Relaxed structures: I-42d MgSiAs2(101) on Fm-3m PbSe(100)

2 cells of MgSiAs2(101) on 4 of PbSe(100), with [010] along [001]; the film is strained by +4.1% and +0.8% in the plane and −1.6% along its normal. The learned potential PET-MAD placed the film on the substrate, for up to three pairs of terminations. DFT then relaxed up to 6 Å on each side of the interface, with the rest of the substrate held and the rest of the film rigid, and the same atoms of each slab alone.

The interface (40 As, 20 Mg, 32 Pb, 32 Se and 20 Si atoms), relaxed in r2SCAN+rVV10:
144
Lattice="4.3452 4.3452 0 -8.6904 8.6904 0 0 0 64" pbc="T T F"
Pb 2.167 2.171 7.62
Se -0.003 4.338 7.599
Pb -2.178 6.516 7.62
Pb 2.167 6.516 7.62
Se -4.348 8.683 7.599
Se -0.003 8.683 7.599
Pb -2.178 10.861 7.62
Se -4.348 13.028 7.599
Se 2.168 2.169 10.505
Pb -0.004 4.345 10.497
Pb 4.342 4.345 10.497
Se -2.177 6.514 10.505
Se 2.168 6.514 10.505
Pb -4.349 8.69 10.497
Pb -0.003 8.69 10.497
Se -2.177 10.859 10.505
Se 0 0 13.706
Pb -2.173 2.173 13.706
Pb 2.173 2.173 13.706
Se -4.345 4.345 13.706
Se 0 4.345 13.706
Pb -6.518 6.518 13.706
Pb -2.173 6.518 13.706
Se -4.345 8.69 13.706
Pb 0 0 16.779
Se -2.173 2.173 16.779
Se 2.173 2.173 16.779
Pb -4.345 4.345 16.779
Pb 0 4.345 16.779
Se -6.518 6.518 16.779
Se -2.173 6.518 16.779
Pb -4.345 8.69 16.779
Se 0 0 19.851
Pb -2.173 2.173 19.851
Pb 2.173 2.173 19.851
Se -4.345 4.345 19.851
Se 0 4.345 19.851
Pb -6.518 6.518 19.851
Pb -2.173 6.518 19.851
Se -4.345 8.69 19.851
Pb 0 0 22.924
Se -2.173 2.173 22.924
Se 2.173 2.173 22.924
Pb -4.345 4.345 22.924
Pb 0 4.345 22.924
Se -6.518 6.518 22.924
Se -2.173 6.518 22.924
Pb -4.345 8.69 22.924
Pb -2.02 2.123 25.927
Pb -2.292 6.514 25.897
Se -0.016 8.646 25.947
Se -8.66 8.68 25.959
Se -4.342 8.66 26.029
Pb -2.236 10.913 26.015
Se 0.047 4.406 26.104
Pb -6.459 10.845 26.137
Pb -0.079 8.525 28.794
Se -2.061 2.146 28.92
Pb 0.15 4.468 29.028
Se -2.29 6.432 29.041
Se 2.137 2.218 29.084
Se -2.161 10.761 29.182
Pb -4.689 8.805 29.594
Pb -4.355 12.857 29.615
Mg -1.998 3.017 31.314
As -2.939 5.505 31.254
Mg -5.601 6.052 31.634
As -5.954 8.531 32.289
As 0.543 5.899 32.496
Si -8.381 8.583 32.522
Si -1.675 6.441 32.974
As -0.169 2.218 33.113
As -2.244 8.714 33.349
Si -4.487 9.221 33.991
Si -2.327 2.505 34.097
As -4.659 11.552 34.406
As -2.585 4.885 34.544
Mg 1.456 3.112 35.076
Mg -5.058 5.374 35.275
As -5.078 7.941 35.889
As 1.431 5.632 35.98
Mg -1.142 5.815 36.55
Mg -7.66 7.988 36.55
As 0.677 1.796 37.346
As -1.496 8.314 37.346
Si -1.661 1.98 37.812
Si -3.833 8.497 37.812
As -2.096 4.229 38.447
As -4.268 10.746 38.447
Si 2.166 2.499 39.065
Si -4.351 4.671 39.065
As 1.992 4.836 39.534
As -4.526 7.008 39.534
Mg -0.507 5.187 40.337
Mg -7.025 7.36 40.337
As -0.602 7.766 40.977
As -7.12 9.938 40.977
Mg -1.005 1.333 41.629
Mg -3.177 7.851 41.629
As -1.359 3.832 42.425
As -3.531 10.349 42.425
Si -3.696 4.015 42.891
Si -5.869 10.533 42.891
As 2.387 4.091 43.526
As -4.131 6.264 43.526
Si 0.131 4.534 44.144
Si -6.387 6.707 44.144
As -0.043 6.871 44.613
As -6.561 9.044 44.613
Mg -0.37 0.705 45.416
Mg -2.542 7.223 45.416
As -0.465 3.283 46.056
As -2.638 9.801 46.056
Mg -3.04 3.368 46.708
Mg -5.213 9.886 46.708
As 3.124 3.694 47.504
As -3.394 5.867 47.504
Si 0.786 3.878 47.97
Si -5.731 6.05 47.97
As 0.351 6.127 48.605
As -6.167 8.3 48.605
Si -1.905 6.57 49.222
Si -8.422 8.742 49.222
As 0.094 2.389 49.692
As -2.079 8.907 49.692
Mg -2.405 2.74 50.495
Mg -4.578 9.258 50.495
As -2.542 5.297 51.059
As -4.633 11.853 51.166
Mg 1.446 3.274 51.749
Mg -5.043 5.26 51.907
As 1.082 5.757 52.599
As -5.391 7.81 52.59
Si -1.324 5.829 52.961
Si -7.729 8.145 53.093
As 0.519 1.702 53.691
Si -3.747 8.864 53.807
As -1.589 8.028 53.907
Si -1.748 2.121 54.392
As -2.21 4.453 54.682
As -3.924 10.944 54.832
Mg 2.265 3.117 55.127
Mg -0.143 5.686 55.559
As 2.201 5.378 56.408

The strained slab of I-42d MgSiAs2(101) alone (40 As, 20 Mg and 20 Si atoms), relaxed in r2SCAN+rVV10:
80
Lattice="4.3452 4.3452 0 -8.6904 8.6904 0 0 0 40.32" pbc="T T F"
As -2.87 6.139 7.273
Mg -2.895 3.723 7.866
Mg -5.171 6.179 8.528
As -5.963 8.661 8.867
As 0.565 5.976 8.985
Si -1.785 6.426 9.317
As -0.15 2.236 9.798
Si -8.027 8.78 9.947
As -2.159 8.726 9.969
Si -4.403 9.143 10.596
Si -2.365 2.561 10.663
As -2.486 4.95 11.108
As -4.776 11.468 11.089
Mg 1.373 3.19 11.794
Mg -4.969 5.313 11.931
As -5.061 7.92 12.516
As 1.417 5.711 12.59
Mg -1.148 5.817 13.192
Mg -7.665 7.989 13.192
As 0.671 1.797 13.989
As -1.502 8.315 13.989
Si -1.666 1.981 14.454
Si -3.839 8.499 14.454
As -2.102 4.23 15.089
As -4.274 10.748 15.089
Si 2.161 2.5 15.707
Si -4.357 4.673 15.707
As 1.986 4.837 16.176
As -4.531 7.01 16.176
Mg -0.513 5.188 16.979
Mg -7.03 7.361 16.979
As -0.608 7.767 17.62
As -7.126 9.94 17.62
Mg -1.01 1.334 18.271
Mg -3.183 7.852 18.271
As -1.364 3.833 19.068
As -3.537 10.351 19.068
Si -3.702 4.016 19.533
Si -5.874 10.534 19.533
As 2.381 4.093 20.168
As -4.137 6.265 20.168
Si 0.125 4.535 20.786
Si -6.393 6.708 20.786
As -0.049 6.872 21.255
As -6.567 9.045 21.255
Mg -0.375 0.706 22.058
Mg -2.548 7.224 22.058
As -0.471 3.285 22.699
As -2.644 9.803 22.699
Mg -3.046 3.37 23.35
Mg -5.218 9.887 23.35
As 3.118 3.696 24.147
As -3.4 5.868 24.147
Si 0.781 3.879 24.612
Si -5.737 6.052 24.612
As 0.345 6.128 25.247
As -6.172 8.301 25.247
Si -1.91 6.571 25.865
Si -8.428 8.743 25.865
As 0.088 2.39 26.334
As -2.084 8.908 26.334
Mg -2.411 2.741 27.137
Mg -4.584 9.259 27.137
As -2.548 5.298 27.701
As -4.639 11.854 27.808
Mg 1.44 3.276 28.392
Mg -5.049 5.261 28.55
As 1.076 5.759 29.241
As -5.397 7.811 29.233
Si -1.33 5.83 29.603
Si -7.735 8.146 29.735
As 0.513 1.703 30.333
Si -3.753 8.866 30.45
As -1.595 8.029 30.549
Si -1.753 2.122 31.034
As -2.216 4.454 31.324
As -3.929 10.945 31.474
Mg 2.259 3.118 31.769
Mg -0.149 5.688 32.201
As 2.196 5.379 33.05

The interface (40 As, 20 Mg, 32 Pb, 32 Se and 20 Si atoms), relaxed in r2SCAN+rVV10:
144
Lattice="4.3452 4.3452 0 -8.6904 8.6904 0 0 0 61.44" pbc="T T F"
Pb 2.167 2.171 6.623
Se -0.003 4.338 6.603
Pb -2.178 6.516 6.623
Pb 2.167 6.516 6.623
Se -4.348 8.683 6.603
Se -0.003 8.683 6.603
Pb -2.178 10.861 6.623
Se -4.348 13.028 6.603
Se 2.168 2.169 9.508
Pb -0.004 4.345 9.501
Pb 4.342 4.345 9.501
Se -2.177 6.514 9.508
Se 2.168 6.514 9.508
Pb -4.349 8.69 9.501
Pb -0.003 8.69 9.501
Se -2.177 10.859 9.508
Se 0 0 12.71
Pb -2.173 2.173 12.71
Pb 2.173 2.173 12.71
Se -4.345 4.345 12.71
Se 0 4.345 12.71
Pb -6.518 6.518 12.71
Pb -2.173 6.518 12.71
Se -4.345 8.69 12.71
Pb 0 0 15.782
Se -2.173 2.173 15.782
Se 2.173 2.173 15.782
Pb -4.345 4.345 15.782
Pb 0 4.345 15.782
Se -6.518 6.518 15.782
Se -2.173 6.518 15.782
Pb -4.345 8.69 15.782
Se 0 0 18.855
Pb -2.173 2.173 18.855
Pb 2.173 2.173 18.855
Se -4.345 4.345 18.855
Se 0 4.345 18.855
Pb -6.518 6.518 18.855
Pb -2.173 6.518 18.855
Se -4.345 8.69 18.855
Pb 0 0 21.927
Se -2.173 2.173 21.927
Se 2.173 2.173 21.927
Pb -4.345 4.345 21.927
Pb 0 4.345 21.927
Se -6.518 6.518 21.927
Se -2.173 6.518 21.927
Pb -4.345 8.69 21.927
Pb 2.096 2.1 24.88
Se 4.328 4.336 24.951
Se -4.316 4.366 25.005
Pb -6.497 6.518 25.015
Pb 2.206 6.47 25.002
Pb -2.165 6.573 24.954
Se -0.071 4.384 25.058
Se -4.359 8.772 25.081
Se -6.261 6.47 27.928
Se 1.871 2.256 27.955
Pb -0.095 4.397 27.991
Se 2.051 6.389 28.047
Pb -4.472 8.686 28.028
Se -2.182 6.861 28.132
Pb -4.228 4.32 28.374
Pb -4.155 12.274 28.743
As 1.225 1.455 30.151
Mg -1.383 1.975 30.429
Mg -2.085 7.092 30.721
As -1.734 4.45 31.134
As -3.881 10.578 31.129
Si -4.139 4.387 31.503
Si -6.093 10.997 31.802
As -4.474 6.697 32.033
As 2.02 4.598 32.2
Si -6.711 7.173 32.72
Si -0.23 4.985 32.892
As -0.47 7.31 33.35
As -6.958 9.454 33.382
Mg -0.75 1.142 34.118
Mg -3.025 7.673 34.068
As -2.943 10.264 34.686
As -0.802 3.696 34.765
Mg -3.376 3.788 35.397
Mg -5.549 10.306 35.397
As 2.788 4.114 36.194
As -3.73 6.287 36.194
Si 0.45 4.298 36.659
Si -6.067 6.47 36.659
As 0.015 6.547 37.294
As -6.503 8.719 37.294
Si -0.068 0.471 37.912
Si -2.241 6.989 37.912
As -0.242 2.809 38.381
As -2.415 9.326 38.381
Mg -2.741 3.16 39.184
Mg -4.914 9.678 39.184
As -2.837 5.739 39.825
As -5.009 12.256 39.825
Mg 1.106 3.651 40.476
Mg -5.412 5.824 40.476
As 0.752 6.15 41.273
As -5.766 8.322 41.273
Si -1.585 6.333 41.738
Si -8.103 8.505 41.738
As 0.152 2.064 42.373
As -2.02 8.582 42.373
Si -2.103 2.507 42.991
Si -4.276 9.025 42.991
As -2.278 4.844 43.46
As -4.45 11.362 43.46
Mg 1.741 3.023 44.263
Mg -4.777 5.195 44.263
As 1.646 5.601 44.904
As -4.872 7.774 44.904
Mg -0.929 5.686 45.555
Mg -7.447 7.859 45.555
As 0.889 1.667 46.352
As -1.283 8.185 46.352
Si -1.448 1.851 46.817
Si -3.621 8.368 46.817
As -1.883 4.1 47.452
As -4.056 10.617 47.452
Si -4.139 4.542 48.07
Si -6.311 11.06 48.07
As 2.205 4.707 48.539
As -4.313 6.879 48.539
Mg -0.294 5.058 49.342
Mg -6.812 7.231 49.342
As -0.375 7.606 50.025
As -6.852 9.831 50.039
Mg -0.767 1.225 50.557
Mg -2.99 7.532 50.712
As -3.183 10.16 51.291
As -1.104 3.675 51.419
Si -5.447 10.463 51.865
Si -3.442 3.68 52.016
As 2.793 4.029 52.581
As -3.983 5.895 52.761
Si 0.429 4.208 53.249
Si -6.33 6.425 53.226
Mg 0.271 1.54 53.725
As -5.864 8.999 53.743
As 0.368 6.57 53.859
Mg -2.185 7.356 54.035
As -3.458 9.595 54.843

The strained slab of I-42d MgSiAs2(101) alone (40 As, 20 Mg and 20 Si atoms), relaxed in r2SCAN+rVV10:
80
Lattice="4.3452 4.3452 0 -8.6904 8.6904 0 0 0 38.4" pbc="T T F"
As 1.617 1.702 6.53
Mg -5.381 8.631 7.478
Mg -0.659 1.699 7.742
As -1.606 4.282 8.076
As -3.872 10.842 8.051
Si -6.196 11.034 8.559
Si -3.688 4.49 9.085
As -4.557 6.665 9.13
As 2.095 4.574 9.255
Si -0.148 4.951 9.834
Si -6.84 7.049 9.871
As -0.519 7.283 10.289
As -6.865 9.454 10.336
Mg -3.035 7.708 11.074
Mg -0.657 1.117 11.186
As -0.79 3.723 11.757
As -3.005 10.216 11.824
Mg -3.387 3.785 12.429
Mg -5.56 10.303 12.429
As 2.776 4.111 13.226
As -3.741 6.284 13.226
Si 0.439 4.294 13.691
Si -6.079 6.467 13.691
As 0.004 6.543 14.326
As -6.514 8.716 14.326
Si -0.079 0.468 14.944
Si -2.252 6.986 14.944
As -0.253 2.805 15.414
As -2.426 9.323 15.414
Mg -2.752 3.157 16.216
Mg -4.925 9.675 16.216
As -2.848 5.735 16.857
As -5.021 12.253 16.857
Mg 1.095 3.648 17.508
Mg -5.423 5.82 17.508
As 0.741 6.146 18.305
As -5.777 8.319 18.305
Si -1.596 6.33 18.77
Si -8.114 8.502 18.77
As 0.141 2.061 19.405
As -2.032 8.579 19.405
Si -2.115 2.504 20.023
Si -4.287 9.021 20.023
As -2.289 4.841 20.492
As -4.461 11.358 20.492
Mg 1.73 3.02 21.295
Mg -4.788 5.192 21.295
As 1.634 5.598 21.936
As -4.884 7.771 21.936
Mg -0.94 5.683 22.587
Mg -7.458 7.856 22.587
As 0.878 1.664 23.384
As -1.295 8.182 23.384
Si -1.459 1.847 23.849
Si -3.632 8.365 23.849
As -1.895 4.096 24.484
As -4.067 10.614 24.484
Si 2.368 2.367 25.102
Si -4.15 4.539 25.102
As 2.193 4.704 25.572
As -4.324 6.876 25.572
Mg -0.305 5.055 26.374
Mg -6.823 7.228 26.374
As -0.386 7.603 27.057
As -6.864 9.828 27.071
Mg -0.778 1.222 27.589
Mg -3.001 7.528 27.744
As -3.194 10.157 28.323
As -1.115 3.672 28.451
Si -5.459 10.459 28.897
Si -3.453 3.677 29.048
As 2.781 4.025 29.613
As -3.994 5.892 29.793
Si 0.418 4.205 30.281
Si -6.342 6.422 30.258
Mg 0.26 1.537 30.757
As -5.875 8.996 30.775
As 0.357 6.567 30.891
Mg -2.196 7.352 31.067
As -3.469 9.591 31.875
